Relaxed surfaces of MoWO6 (P21/c)

Miller indices refer to the conventional cell with roughly a = 5.3 Å, b = 5.3 Å, c = 14.1 Å, beta = 101.7°. A slab's termination, or an adsorbate's site, needn't be the most stable one. Unless it was free, the lattice is the bulk crystal's, which may come from another functional.

A (001) slab (4 Mo, 24 O and 4 W atoms), relaxed in r2SCAN+rVV10:
32
Lattice="5.3178 0 0 0 5.3179 0 0 0 27.9292" pbc="T T F"
O 4.714 2.158 7.354
O 2.063 4.872 7.356
Mo 4.763 2.141 9.012
W 2.102 4.798 9.038
O 0.69 0.885 9.33
O 3.367 3.527 9.31
O 3.314 0.916 9.543
O 0.663 3.582 9.501
O 2.005 4.901 11.434
O 4.655 2.234 11.48
O 4.627 4.931 11.646
O 1.955 2.291 11.66
W 3.212 1.021 11.939
Mo 0.552 3.676 11.96
O 3.248 0.946 13.625
O 0.611 3.66 13.62
O 0.589 1.006 14.305
O 3.27 3.609 14.309
W 0.553 0.93 15.99
Mo 3.211 3.593 15.969
O 1.968 2.338 16.283
O 4.614 4.978 16.269
O 1.996 5.035 16.449
O 4.664 2.368 16.495
O 0.655 1.035 18.386
O 3.322 3.687 18.428
O 3.349 1.066 18.599
O 0.708 3.743 18.619
W 4.761 2.471 18.891
Mo 2.104 5.128 18.917
O 4.722 2.397 20.573
O 2.056 5.111 20.575

A (001) slab (8 Mo, 48 O and 8 W atoms), relaxed in r2SCAN+rVV10 with the first 36 atoms held:
64
Lattice="5.3178 0 0 0 5.3179 0 0 0 41.7835" pbc="T T F"
O 3.247 0.945 13.632
O 0.613 3.661 13.629
O 0.589 1.007 14.297
O 3.272 3.608 14.3
W 0.553 0.93 15.983
Mo 3.211 3.592 15.96
O 1.966 2.341 16.272
O 4.614 4.978 16.259
O 1.997 5.037 16.443
O 4.662 2.367 16.489
O 0.656 1.038 18.367
O 3.321 3.686 18.413
O 3.352 1.064 18.584
O 0.704 3.746 18.597
W 4.765 2.475 18.874
Mo 2.106 5.131 18.896
O 4.729 2.398 20.559
O 2.046 5.115 20.556
O 2.07 2.461 21.224
O 4.705 5.062 21.227
W 2.106 2.384 22.91
Mo 4.765 5.046 22.888
O 3.363 1.114 23.186
O 0.693 3.795 23.199
O 0.662 1.173 23.37
O 3.315 3.821 23.416
O 2.003 2.492 25.295
O 4.656 5.14 25.341
O 4.625 2.518 25.512
O 1.955 5.199 25.524
Mo 0.552 1.267 25.823
W 3.212 3.929 25.801
O 0.613 1.251 27.483
O 3.247 3.852 27.486
O 3.272 1.198 28.155
O 0.589 3.915 28.151
O 4.715 2.156 7.363
O 2.064 4.87 7.365
Mo 4.763 2.139 9.02
W 2.103 4.797 9.047
O 0.691 0.883 9.339
O 3.369 3.525 9.319
O 0.665 3.58 9.51
O 3.315 0.915 9.552
O 2.006 4.9 11.442
O 4.657 2.234 11.49
O 1.957 2.291 11.667
O 4.629 4.931 11.653
W 3.213 1.019 11.947
Mo 0.553 3.675 11.969
Mo 3.212 1.184 29.815
W 0.554 3.84 29.837
O 4.616 2.568 30.117
O 1.97 5.246 30.13
O 1.998 2.625 30.294
O 4.665 5.277 30.342
O 0.656 3.944 32.231
O 3.324 1.279 32.274
O 3.35 3.976 32.444
O 0.71 1.334 32.465
W 4.762 0.062 32.736
Mo 2.105 2.72 32.763
O 2.056 2.703 34.421
O 4.723 5.307 34.419
